Relaxed structures from a DFT study of an N vacancy near the interface of SiO2 on Si3N4

They can include metastable forms and reference structures, such as a clean host or a free molecule. Learned potentials proposed many of the starting structures, and made any amorphous part.

A periodic cell (H11N80O75Si97, net moment 1 μB), relaxed in r2SCAN:
263
Lattice="11.3 0 0 0 11.3 0 0.0291 0.0511 25.4063" pbc="T T T"
Si 6.935 8.612 0.243
Si 3.43 9.75 0.178
O 6.459 10.153 0.168
O 9.059 5.925 0.333
N 1.868 6.499 0.337
O 10.556 10.591 0.293
N 10.831 7.898 0.449
Si 9.615 2.204 0.642
N 4.235 8.287 0.733
O 5.032 5.882 0.753
O 11.053 2.93 0.92
N 1.847 9.363 0.858
Si 1.142 2.029 1.066
Si 6.158 4.765 1.066
Si 5.315 10.886 1.056
N 8.263 3.038 1.21
Si 3.489 3.824 1.334
Si 10.06 6.639 1.388
N 6.111 1.007 1.546
O 2.573 2.515 1.674
N 5.093 3.51 1.746
N 9.22 0.815 1.776
N 6.641 7.951 1.829
Si 1.563 6.142 1.948
Si 10.622 11.118 1.864
Si 7.69 1.514 1.955
N 11.242 5.515 1.976
N 0.657 0.897 2.224
N 2.727 4.954 2.34
Si 5.018 8.378 2.302
N 7.152 5.243 2.408
Si 1.387 9.233 2.554
N 5.041 10.057 2.602
Si 5.504 2.132 2.736
Si 8.054 3.821 2.743
N 11.039 9.767 2.819
Si 7.414 6.897 2.937
N 9.171 7.108 2.878
H 10.352 9.024 2.9
N 1.518 7.563 3.047
Si 3.754 11.102 3.012
N 7.098 2.462 3.343
Si 10.985 4.625 3.425
H 3.559 7 3.492
N 2.401 10.178 3.59
N 0.881 3.435 3.734
N 9.496 3.838 3.692
N 4.422 7.491 3.662
N 4.391 1.279 3.788
Si 0.699 1.705 3.84
Si 2.385 4.256 3.862
H 9.688 1.78 4.02
N 10.452 1.283 4.448
Si 9.668 6.732 4.524
N 11.172 6.011 4.617
N 6.832 7.359 4.566
N 2.423 5.692 4.731
Si 1.348 6.942 4.705
N 1.954 1.157 4.921
N 3.411 3.543 5.031
N 8.467 5.554 5.11
Si 5.246 7.21 5.141
Si 1.873 10.726 5.138
Si 3.514 1.89 5.18
H 7.399 2.432 5.189
Si 9.032 4.002 5.416
N 0.305 10.418 5.692
Si 10.267 0.322 5.79
N 9.265 7.791 5.839
N 8.04 2.713 5.939
Si 7.794 6.837 5.915
Si 3.3 5.013 5.973
N 4.867 5.676 6.022
N 1.85 7.717 6.204
H 10.888 4.933 6.32
N 3.06 10.162 6.276
N 8.904 10.695 6.281
H 5.533 10.698 6.434
N 5.065 8.283 6.541
N 10.198 4.245 6.605
N 4.148 1.552 6.751
Si 3.355 8.534 6.796
Si 9.283 9.092 6.893
Si 4.268 11.146 7.006
N 10.726 0.872 7.32
N 2.27 5.187 7.381
Si 5.793 5.28 7.433
N 7.009 6.558 7.394
Si 0.339 10.653 7.396
Si 7.46 2.494 7.541
N 6.06 3.552 7.66
Si 1.816 6.813 7.739
Si 6.327 8.14 7.85
N 7.691 9.168 7.753
Si 7.973 10.905 7.761
N 6.788 0.879 7.93
N 10.742 9.299 7.962
Si 4.672 2.573 8.127
N 1.619 0.217 8.166
Si 10.252 3.796 8.217
N 0.589 3.168 8.275
N 3.161 7.701 8.323
Si 0.524 1.507 8.421
N 8.918 2.726 8.498
Si 1.953 4.08 8.643
N 4.212 10.85 8.73
N 4.902 5.555 8.85
N 3.266 3.117 8.917
N 0.575 6.967 8.944
N 8.875 11.183 9.198
Si 5.659 0.385 9.259
Si 0.226 8.618 9.308
Si 4.289 7.025 9.443
N 5.612 8.154 9.465
Si 2.586 10.974 9.454
Si 9.393 1.486 9.599
N 10.209 4.872 9.556
H 5.273 4.998 9.612
N 5.094 1.873 9.74
N 1.684 9.553 9.879
N 11.077 1.292 9.983
H 9.338 4.881 10.066
N 1.689 4.841 10.176
Si 0.227 5.749 10.198
N 6.468 10.655 10.308
Si 3.558 2.307 10.443
N 2.403 1.003 10.688
Si 8.052 11.19 10.688
Si 5.858 9.147 10.846
N 10.885 8.698 10.897
N 8.427 1.594 10.996
N 3.849 6.503 11.036
H 8.776 7.062 11.04
Si 0.638 0.876 11.386
Si 2.91 5.03 11.361
Si 1.157 9.222 11.475
N 3.657 3.488 11.732
N 11.143 6.258 11.834
Si 9.954 7.551 11.768
O 7.031 8.75 11.937
N 4.454 9.189 11.914
N 8.698 10.766 12.245
Si 3.75 7.65 12.319
N 0.932 10.687 12.286
N 2.018 8.018 12.404
Si 9.071 1.182 12.508
N 10.772 1.609 12.61
O 2.213 5.422 12.789
O 5.611 4.751 12.926
Si 1.128 6.618 12.933
Si 7.427 9.948 13.01
N 6.078 11.075 13.045
Si 4.529 3.553 13.265
N 9.608 8.176 13.324
Si 4.598 10.257 13.322
H 10.173 8.999 13.515
O 3.25 11.141 13.535
O 5.407 2.256 13.608
O 8.038 1.641 13.701
N 4.649 7.061 13.752
Si 1.687 10.755 13.81
Si 6.008 5.976 13.909
O 7.457 6.764 13.891
Si 6.5 1.153 13.976
Si 0.116 1.898 14.142
O 1.223 3.067 14.17
O 0.808 6.879 14.514
Si 8.412 7.952 14.526
O 0.894 0.564 14.642
O 3.611 3.767 14.632
O 1.509 9.425 14.68
N 7.564 9.45 14.658
N 4.836 9.553 14.906
O 10.276 2.226 15.218
Si 4.505 7.922 15.247
O 6.196 5.17 15.316
Si 2.257 3.286 15.415
O 6.378 0.535 15.489
Si 1.513 8.015 15.452
Si 6.278 10.191 15.641
O 3.034 7.621 15.827
O 9.12 7.764 15.963
O 2.444 1.864 16.234
O 5.618 7.402 16.336
O 1.511 4.342 16.45
Si 6.324 5.972 16.711
Si 10.252 1.988 16.811
O 10.491 5.769 16.825
O 0.795 8.231 16.873
O 8.763 1.514 17.149
Si 9.301 6.782 17.232
O 0.1 0.956 17.261
O 7.817 6.105 17.336
O 6.165 9.947 17.25
Si 1.707 0.885 17.359
Si 0.204 4.649 17.406
O 1.983 10.56 17.463
O 10.575 3.35 17.587
O 5.467 5.118 17.742
Si 1.228 9.24 18.082
O 4.698 2.774 18.369
Si 7.985 1.77 18.533
O 7.295 3.238 18.553
O 9.679 7.5 18.649
Si 5.843 10.755 18.625
O 6.841 0.692 18.715
O 2.274 1.56 18.724
Si 5.819 3.894 18.721
O 11.115 9.701 18.735
O 4.385 0.141 18.761
O 0.613 5.099 18.89
Si 3.84 1.627 19.128
O 2.113 8.365 19.152
Si 9.993 8.839 19.529
O 9.066 1.489 19.695
O 8.58 9.588 19.742
O 6.048 9.823 19.94
O 5.778 4.596 20.171
O 3.865 6.526 20.171
Si 2.532 7.435 20.434
Si 0.76 4.954 20.491
O 3.94 2.087 20.672
O 1.86 3.788 20.717
Si 7.399 9.834 20.843
O 1.343 6.42 20.919
O 10.606 8.719 21.039
Si 4.871 5.595 21.064
Si 8.99 0.978 21.229
O 10.675 4.529 21.279
Si 3.158 3.228 21.506
O 7.685 11.316 21.487
O 10.259 0.046 21.589
O 2.913 8.427 21.663
O 8.986 2.392 22.026
O 4.021 4.529 21.951
O 5.826 6.529 21.953
O 7.332 8.69 21.987
Si 10.858 9.938 22.112
O 1.143 10.239 22.307
Si 10.073 3.53 22.451
O 2.695 2.457 22.826
Si 6.869 7.38 22.846
Si 2.225 9.19 22.895
O 11.32 2.656 22.976
O 8.143 6.447 23.231
O 10.166 9.444 23.483
Si 1.429 2.931 23.68
O 9.377 4.298 23.701
O 1.46 4.614 23.748
O 1.338 8.164 23.789
O 3.303 9.815 23.935
O 3.725 6.495 23.955
Si 8.378 5.353 24.42
N 6.185 7.765 24.37
Si 2.565 5.499 24.568
H 9.564 1.762 24.676
O 1.516 1.877 24.916
O 6.96 4.763 24.998
Si 4.773 7.108 25.07
Si 10.022 9.255 25.077
O 3.354 4.219 25.189
Si 1.193 8.052 25.393
O 8.526 8.797 25.372

A periodic cell (H11N80O75Si97, net moment 1 μB), relaxed in r2SCAN:
263
Lattice="11.3 0 0 0 11.3 0 0.0291 0.0511 25.4063" pbc="T T T"
Si 1.172 8.013 0.001
O 6.427 10.151 0.147
Si 6.94 8.619 0.227
Si 3.42 9.775 0.191
O 9.07 5.935 0.33
N 1.882 6.511 0.342
O 10.581 10.59 0.297
N 10.835 7.904 0.45
Si 9.647 2.204 0.642
O 5.039 5.909 0.741
N 4.257 8.322 0.714
O 11.081 2.932 0.935
N 1.86 9.369 0.876
Si 6.163 4.786 1.049
Si 1.166 2.021 1.066
Si 5.333 10.909 1.063
N 8.292 3.042 1.196
Si 3.501 3.817 1.315
Si 10.071 6.644 1.391
N 6.132 1.022 1.525
O 2.616 2.486 1.647
N 5.112 3.524 1.713
N 9.24 0.813 1.771
N 6.658 7.95 1.814
Si 7.714 1.524 1.943
Si 10.648 11.115 1.869
N 11.253 5.52 1.979
Si 1.578 6.139 1.951
N 0.686 0.886 2.221
N 2.73 4.935 2.324
Si 5.042 8.373 2.276
N 7.163 5.248 2.392
Si 1.439 9.249 2.579
N 5.069 10.067 2.563
Si 5.517 2.15 2.705
Si 8.068 3.827 2.727
N 11.083 9.774 2.831
Si 7.424 6.895 2.931
N 9.178 7.111 2.878
H 10.405 9.028 2.94
N 1.544 7.559 3.055
N 7.11 2.473 3.322
Si 10.995 4.616 3.423
H 3.464 7.235 3.503
N 4.421 7.527 3.649
N 2.469 10.149 3.631
N 4.408 1.295 3.729
N 0.891 3.421 3.721
N 9.501 3.839 3.689
Si 4.106 10.83 3.712
Si 0.717 1.689 3.839
Si 2.395 4.243 3.849
H 9.71 1.811 4.027
N 10.459 1.277 4.439
Si 9.666 6.727 4.524
N 11.169 6.002 4.617
N 6.815 7.353 4.554
N 2.421 5.675 4.721
Si 1.346 6.923 4.712
N 1.957 1.145 4.935
N 3.422 3.528 5.013
N 8.456 5.553 5.096
Si 5.228 7.207 5.134
Si 3.529 1.873 5.157
H 7.394 2.432 5.178
Si 1.861 10.711 5.158
Si 9.023 4.003 5.412
N 0.285 10.418 5.692
Si 10.255 0.323 5.786
N 9.252 7.787 5.833
N 8.035 2.709 5.931
Si 7.78 6.834 5.903
Si 3.295 4.994 5.964
N 4.856 5.67 6.015
N 1.837 7.687 6.212
H 10.868 4.942 6.331
N 8.89 10.693 6.275
N 2.978 10.132 6.372
N 5.039 8.274 6.537
H 5.5 10.657 6.456
N 10.175 4.257 6.613
N 4.147 1.535 6.737
Si 3.328 8.509 6.827
Si 9.273 9.09 6.888
Si 4.234 11.127 7.006
N 10.706 0.87 7.32
N 2.262 5.161 7.373
Si 5.782 5.271 7.426
N 6.995 6.553 7.383
Si 0.327 10.654 7.399
Si 7.446 2.486 7.532
N 6.045 3.542 7.644
Si 1.802 6.782 7.743
N 7.676 9.163 7.744
Si 6.312 8.134 7.844
Si 7.958 10.9 7.757
N 6.774 0.872 7.921
N 10.73 9.293 7.959
Si 4.659 2.559 8.118
N 1.594 0.226 8.18
Si 10.23 3.797 8.223
N 0.565 3.168 8.277
N 3.148 7.664 8.338
Si 0.498 1.509 8.426
N 8.898 2.723 8.497
Si 1.939 4.063 8.641
N 4.191 10.851 8.739
N 3.249 3.096 8.91
N 4.902 5.537 8.852
N 0.557 6.951 8.94
N 8.859 11.179 9.195
Si 5.643 0.379 9.254
Si 0.214 8.606 9.302
Si 4.286 7.003 9.45
N 5.601 8.143 9.461
Si 2.569 10.972 9.456
Si 9.373 1.484 9.599
N 10.191 4.864 9.568
H 5.276 4.973 9.608
N 5.087 1.871 9.737
N 1.672 9.543 9.873
N 11.056 1.294 9.988
H 9.325 4.866 10.087
N 1.681 4.833 10.173
Si 0.215 5.738 10.201
N 6.454 10.648 10.303
Si 3.548 2.297 10.441
N 2.388 0.998 10.695
Si 8.037 11.183 10.685
Si 5.846 9.14 10.842
N 10.875 8.686 10.892
N 8.408 1.588 10.998
N 3.845 6.488 11.042
H 8.764 7.051 11.045
Si 0.623 0.872 11.385
Si 2.9 5.02 11.361
Si 1.145 9.213 11.47
N 3.65 3.481 11.729
N 11.134 6.249 11.837
Si 9.944 7.543 11.768
O 7.02 8.743 11.932
N 4.444 9.18 11.912
N 8.687 10.759 12.241
Si 3.741 7.641 12.318
N 0.917 10.678 12.284
N 2.009 8.009 12.402
Si 9.059 1.175 12.506
N 10.759 1.603 12.612
O 2.202 5.413 12.789
O 5.608 4.744 12.925
Si 1.119 6.611 12.934
Si 7.416 9.941 13.006
N 6.067 11.069 13.042
Si 4.524 3.548 13.26
N 9.602 8.172 13.323
Si 4.587 10.25 13.319
H 10.165 8.996 13.509
O 3.238 11.132 13.531
O 5.399 2.25 13.606
O 8.03 1.632 13.703
N 4.643 7.055 13.751
Si 1.675 10.747 13.806
Si 6.004 5.97 13.907
O 7.452 6.76 13.89
Si 6.491 1.146 13.974
Si 0.109 1.895 14.14
O 1.219 3.061 14.164
O 0.802 6.873 14.515
Si 8.406 7.949 14.524
O 0.886 0.559 14.64
O 3.606 3.765 14.627
O 1.498 9.42 14.679
N 7.554 9.445 14.655
N 4.827 9.548 14.904
O 10.275 2.232 15.22
Si 4.499 7.917 15.244
O 6.194 5.167 15.316
Si 2.251 3.284 15.409
O 6.367 0.529 15.488
Si 1.508 8.01 15.452
Si 6.268 10.186 15.638
O 3.028 7.615 15.825
O 9.116 7.764 15.962
O 2.44 1.864 16.23
O 5.614 7.401 16.333
O 1.505 4.341 16.443
Si 6.321 5.972 16.71
Si 10.252 1.991 16.812
O 10.485 5.768 16.827
O 0.798 8.227 16.878
O 8.762 1.517 17.147
Si 9.297 6.784 17.232
O 6.156 9.944 17.249
O 0.098 0.957 17.261
O 7.812 6.108 17.338
Si 1.706 0.886 17.356
Si 0.203 4.652 17.405
O 1.985 10.562 17.459
O 10.577 3.35 17.593
O 5.462 5.12 17.74
Si 1.232 9.243 18.081
O 4.695 2.775 18.366
Si 7.983 1.773 18.529
O 7.291 3.24 18.549
O 9.677 7.506 18.648
Si 5.841 10.757 18.622
O 6.84 0.693 18.709
O 2.272 1.561 18.722
Si 5.815 3.895 18.717
O 11.119 9.705 18.733
O 4.383 0.143 18.764
O 0.621 5.108 18.885
Si 3.837 1.629 19.127
O 2.119 8.378 19.158
Si 9.995 8.846 19.525
O 9.063 1.495 19.692
O 8.584 9.6 19.735
O 6.051 9.826 19.939
O 5.775 4.597 20.166
O 3.872 6.542 20.178
Si 2.538 7.449 20.442
Si 0.765 4.965 20.486
O 3.939 2.094 20.67
O 1.866 3.799 20.716
Si 7.404 9.842 20.836
O 1.348 6.43 20.919
O 10.608 8.728 21.036
Si 4.877 5.601 21.062
Si 8.992 0.986 21.226
O 10.68 4.54 21.273
Si 3.162 3.238 21.505
O 7.688 11.323 21.485
O 10.261 0.054 21.587
O 2.917 8.44 21.674
O 5.843 6.528 21.948
O 8.991 2.401 22.022
O 4.025 4.538 21.951
O 7.344 8.695 21.978
Si 10.862 9.947 22.109
O 1.146 10.251 22.306
Si 10.08 3.538 22.444
O 2.701 2.47 22.827
Si 6.884 7.384 22.835
Si 2.232 9.212 22.904
O 0.028 2.665 22.965
O 8.162 6.459 23.227
O 10.173 9.452 23.482
Si 1.432 2.94 23.679
O 9.389 4.306 23.697
O 1.459 4.624 23.753
O 1.349 8.189 23.805
O 3.723 6.513 23.946
O 3.305 9.851 23.947
Si 8.393 5.362 24.415
N 6.195 7.772 24.355
Si 2.569 5.511 24.566
H 9.611 1.764 24.675
O 1.515 1.877 24.908
O 6.971 4.778 24.987
Si 4.778 7.128 25.052
Si 10.034 9.263 25.076
O 3.366 4.231 25.174
O 8.529 8.832 25.369

A periodic cell (H11N80O75Si97, charge +1), relaxed in r2SCAN:
263
Lattice="11.3 0 0 0 11.3 0 0.0291 0.0511 25.4063" pbc="T T T"
O 6.441 10.135 0.136
Si 6.948 8.596 0.222
Si 3.411 9.747 0.157
O 9.048 5.934 0.335
N 1.881 6.498 0.332
O 10.579 10.589 0.301
N 10.837 7.899 0.446
Si 9.625 2.202 0.64
N 4.251 8.306 0.702
O 5.032 5.897 0.765
O 11.061 2.924 0.938
N 1.855 9.361 0.861
Si 5.34 10.895 1.019
Si 1.15 2.021 1.066
Si 6.156 4.77 1.068
N 8.269 3.029 1.22
Si 3.487 3.806 1.327
Si 10.059 6.643 1.383
N 6.12 0.992 1.558
O 2.603 2.472 1.671
N 9.227 0.803 1.777
N 5.091 3.501 1.755
N 6.646 7.954 1.822
Si 1.564 6.134 1.938
Si 10.635 11.114 1.868
Si 7.709 1.511 1.964
N 11.241 5.519 1.974
N 0.673 0.887 2.229
N 2.716 4.934 2.324
Si 5.019 8.334 2.264
N 7.148 5.241 2.412
Si 1.401 9.22 2.546
N 5.028 10.052 2.554
Si 5.517 2.127 2.73
Si 8.055 3.822 2.748
N 11.07 9.77 2.831
Si 7.423 6.894 2.938
N 9.174 7.114 2.875
H 10.386 9.03 2.946
N 1.54 7.56 3.044
N 7.095 2.453 3.347
Si 10.981 4.629 3.424
Si 3.918 10.916 3.4
H 3.512 7.097 3.506
N 2.421 10.183 3.611
N 0.877 3.434 3.729
N 9.493 3.84 3.696
N 4.417 7.517 3.655
N 4.378 1.221 3.783
Si 0.685 1.709 3.835
Si 2.38 4.255 3.851
H 9.686 1.813 4.046
N 10.443 1.279 4.443
Si 9.667 6.74 4.524
N 11.171 6.017 4.612
N 6.827 7.364 4.554
N 2.425 5.688 4.72
Si 1.349 6.938 4.707
N 1.937 1.163 4.927
N 3.428 3.54 4.997
N 8.463 5.564 5.1
Si 5.247 7.21 5.138
Si 3.482 1.898 5.204
H 7.397 2.44 5.2
Si 1.836 10.745 5.175
Si 9.029 4.015 5.425
N 0.282 10.415 5.699
Si 10.247 0.334 5.799
N 9.258 7.801 5.831
N 8.044 2.719 5.944
Si 7.79 6.845 5.91
Si 3.304 5.014 5.965
N 4.869 5.676 6.01
N 1.855 7.726 6.193
N 3.089 10.175 6.232
H 10.877 4.957 6.336
N 8.891 10.701 6.282
H 5.535 10.713 6.422
N 5.067 8.293 6.526
N 10.19 4.264 6.613
N 4.15 1.561 6.743
Si 3.361 8.534 6.792
Si 9.272 9.097 6.896
Si 4.275 11.159 7.015
N 10.719 0.879 7.323
N 2.273 5.187 7.369
Si 5.792 5.284 7.432
N 7.004 6.564 7.385
Si 0.309 10.655 7.414
Si 7.462 2.498 7.549
N 6.061 3.558 7.656
Si 1.817 6.814 7.737
N 7.684 9.172 7.75
Si 7.965 10.91 7.771
N 6.779 0.884 7.927
Si 6.326 8.142 7.857
N 10.726 9.294 7.964
N 1.615 0.209 8.15
Si 4.677 2.584 8.139
Si 10.25 3.801 8.225
N 0.59 3.171 8.264
N 3.164 7.706 8.313
Si 0.526 1.511 8.424
N 8.919 2.727 8.5
Si 1.952 4.083 8.641
N 4.207 10.855 8.724
N 4.897 5.56 8.842
N 3.263 3.117 8.911
N 0.574 6.965 8.933
N 8.871 11.186 9.199
Si 5.657 0.388 9.266
Si 0.219 8.613 9.311
Si 4.287 7.029 9.447
N 5.609 8.158 9.462
Si 2.576 10.974 9.454
Si 9.391 1.488 9.606
N 10.207 4.875 9.559
H 5.265 5.003 9.606
N 5.091 1.877 9.74
N 1.676 9.552 9.872
N 11.078 1.29 9.979
H 9.351 4.853 10.094
N 1.692 4.846 10.168
Si 0.228 5.75 10.202
N 6.467 10.654 10.303
Si 3.552 2.309 10.447
N 2.397 1.003 10.676
Si 8.05 11.191 10.695
N 10.882 8.694 10.895
Si 5.857 9.148 10.853
N 8.425 1.596 10.999
N 3.848 6.504 11.033
H 8.773 7.058 11.039
Si 0.629 0.875 11.392
Si 2.91 5.031 11.362
Si 1.154 9.219 11.475
N 3.653 3.488 11.73
N 11.143 6.257 11.833
Si 9.948 7.548 11.772
O 7.035 8.751 11.933
N 4.452 9.189 11.911
N 8.698 10.767 12.246
Si 3.749 7.65 12.322
N 0.933 10.686 12.282
N 2.016 8.015 12.398
Si 9.068 1.185 12.514
N 10.771 1.611 12.609
O 2.211 5.421 12.786
O 5.603 4.751 12.923
Si 1.127 6.617 12.935
Si 7.428 9.946 13.015
N 6.079 11.074 13.041
Si 4.527 3.552 13.269
N 9.604 8.174 13.325
Si 4.598 10.258 13.324
H 10.178 8.987 13.525
O 3.249 11.142 13.527
O 5.402 2.252 13.603
O 8.034 1.643 13.702
N 4.646 7.062 13.75
Si 1.688 10.754 13.81
Si 6.005 5.973 13.909
O 7.452 6.763 13.887
Si 6.496 1.152 13.978
Si 0.115 1.9 14.145
O 1.219 3.069 14.173
O 0.806 6.879 14.512
Si 8.408 7.947 14.528
O 0.893 0.563 14.637
O 3.607 3.765 14.632
O 1.51 9.422 14.674
N 7.561 9.447 14.66
N 4.834 9.552 14.905
O 10.27 2.22 15.216
Si 4.502 7.921 15.247
O 6.192 5.167 15.315
Si 2.253 3.285 15.42
O 6.374 0.532 15.489
Si 1.512 8.014 15.453
Si 6.275 10.189 15.644
O 3.031 7.619 15.828
O 9.119 7.759 15.963
O 2.441 1.861 16.233
O 5.618 7.401 16.332
O 1.51 4.34 16.456
Si 6.321 5.97 16.711
Si 10.248 1.982 16.81
O 10.489 5.766 16.828
O 0.792 8.231 16.872
O 8.761 1.504 17.15
Si 9.297 6.777 17.232
O 0.097 0.951 17.258
O 7.813 6.102 17.336
O 6.162 9.944 17.252
Si 1.704 0.883 17.358
Si 0.2 4.644 17.409
O 1.984 10.558 17.461
O 10.571 3.344 17.587
O 5.461 5.119 17.742
Si 1.227 9.241 18.079
O 4.692 2.77 18.365
Si 7.979 1.768 18.53
O 7.289 3.235 18.543
Si 5.839 10.752 18.625
O 6.838 0.687 18.722
O 2.269 1.557 18.725
Si 5.814 3.888 18.712
O 9.675 7.499 18.65
O 11.117 9.701 18.738
O 4.38 0.136 18.763
O 0.606 5.093 18.896
Si 3.835 1.622 19.123
O 2.111 8.364 19.152
Si 9.991 8.838 19.523
O 9.057 1.497 19.699
O 8.581 9.592 19.74
O 6.045 9.817 19.942
O 5.772 4.583 20.168
O 3.865 6.523 20.17
Si 2.532 7.431 20.427
Si 0.755 4.953 20.494
O 3.936 2.084 20.67
O 1.849 3.783 20.733
Si 7.398 9.833 20.835
O 1.345 6.417 20.925
O 10.601 8.721 21.039
Si 4.868 5.584 21.055
Si 8.981 0.98 21.227
O 10.672 4.532 21.295
Si 3.156 3.223 21.503
O 7.683 11.31 21.494
O 10.255 0.053 21.593
O 2.919 8.426 21.66
O 8.978 2.39 22.037
O 4.015 4.527 21.952
O 5.825 6.516 21.952
O 7.338 8.684 21.983
Si 10.855 9.944 22.1
O 1.141 10.245 22.303
Si 10.068 3.525 22.453
O 2.699 2.452 22.83
Si 6.879 7.367 22.822
Si 2.227 9.2 22.877
O 11.313 2.647 22.984
O 8.148 6.434 23.227
O 10.173 9.449 23.483
Si 1.426 2.92 23.672
O 9.381 4.284 23.721
O 1.459 4.603 23.763
O 1.353 8.174 23.788
O 3.731 6.487 23.949
O 3.303 9.836 23.927
Si 8.379 5.346 24.418
N 6.201 7.749 24.361
Si 2.572 5.488 24.561
H 9.575 1.757 24.678
O 1.518 1.871 24.918
O 6.958 4.759 25.008
Si 4.785 7.1 25.047
Si 10.035 9.261 25.071
O 3.374 4.215 25.187
Si 1.195 8.043 25.383
O 8.536 8.822 25.39
